Relaxed structures: I4/mmm In(101) on Fm-3m Ir2P(100)

5 cells of In(101) on 3 of Ir2P(100), with [10-1] along [001]; the film is strained by +0.4% and −4.0% in the plane and +3.3% along its normal. The learned potential PET-MAD placed the film on the substrate, for up to three pairs of terminations. DFT then relaxed up to 6 Å on each side of the interface, with the rest of the substrate held and the rest of the film rigid, and the same atoms of each slab alone.

The interface (In25Ir30P15), relaxed in r2SCAN+rVV10:
70
Lattice="3.911 3.911 0 -7.822 3.911 0 0 0 40.32" pbc="T T F"
P -1.955 1.954 7.414
P -5.866 5.864 7.414
P -1.955 5.864 7.414
Ir 0.002 1.954 8.661
Ir -5.864 3.909 8.661
Ir -1.953 3.909 8.661
Ir 1.958 3.909 8.661
Ir -3.909 5.865 8.661
Ir 0.002 5.865 8.661
P -7.82 3.911 10.043
P -3.909 3.911 10.043
P 0.002 3.911 10.043
Ir -3.909 1.955 11.426
Ir 0.002 1.955 11.426
Ir -5.864 3.91 11.426
Ir -1.953 3.91 11.426
Ir 1.958 3.91 11.426
Ir -3.909 5.866 11.426
P -1.956 1.956 12.797
P 1.956 1.956 12.797
P -1.956 5.867 12.797
Ir -3.911 1.956 14.179
Ir 0 1.956 14.179
Ir -5.867 3.911 14.179
Ir -1.956 3.911 14.179
Ir 1.956 3.911 14.179
Ir -3.911 5.867 14.179
P -3.911 3.911 15.583
P -0.005 3.915 15.58
P -3.907 7.818 15.58
Ir 0 1.956 16.913
Ir -5.864 3.909 16.949
Ir 1.955 3.911 16.91
Ir -3.914 1.959 16.953
Ir -1.96 3.913 16.95
Ir -3.91 5.863 16.954
P -1.968 1.97 18.351
P -5.857 5.853 18.351
P -1.956 5.867 18.37
Ir -0.001 1.958 19.631
Ir 1.956 3.912 19.619
Ir -5.882 3.908 19.719
Ir -1.94 3.918 19.722
Ir -3.911 5.887 19.73
Ir 0 5.851 19.729
In -0.218 0.211 21.656
In 0.211 3.708 21.653
In -1.961 5.87 21.802
In -2.784 2.789 22.027
In -5.073 5.061 22.025
In -0.332 0.448 24.626
In 0.447 3.578 24.62
In -1.892 5.92 24.725
In -2.656 2.774 24.886
In -5.046 5.169 24.884
In -0.977 2.205 27.478
In 2.152 2.987 27.478
In -6.452 3.769 27.478
In -3.323 4.552 27.478
In -0.195 5.334 27.478
In 0.867 1.694 30.217
In -4.608 3.258 30.217
In -1.48 4.04 30.217
In 1.649 4.823 30.217
In -3.826 6.387 30.217
In -0.426 0.405 32.98
In -2.773 2.751 32.98
In 0.356 3.533 32.98
In -5.119 5.098 32.98
In -1.991 5.88 32.98

The strained slab of I4/mmm In(101) alone (In25), relaxed in r2SCAN+rVV10:
25
Lattice="3.911 3.911 0 -7.822 3.911 0 0 0 24" pbc="T T F"
In -2.256 1.152 6.503
In 0.872 1.934 6.503
In -4.603 3.498 6.503
In -1.474 4.281 6.503
In -3.821 6.627 6.503
In -0.448 0.581 9.23
In -2.794 2.928 9.23
In 0.334 3.71 9.23
In -5.141 5.274 9.23
In -2.012 6.057 9.23
In -0.972 2.442 11.983
In 2.157 3.224 11.983
In -6.447 4.007 11.983
In -3.319 4.789 11.983
In -0.19 5.571 11.983
In -2.257 1.149 14.722
In 0.872 1.931 14.722
In -4.604 3.496 14.722
In -1.475 4.278 14.722
In -3.822 6.624 14.722
In -0.422 0.642 17.485
In -2.768 2.988 17.485
In 0.361 3.771 17.485
In -5.115 5.335 17.485
In -1.986 6.117 17.485
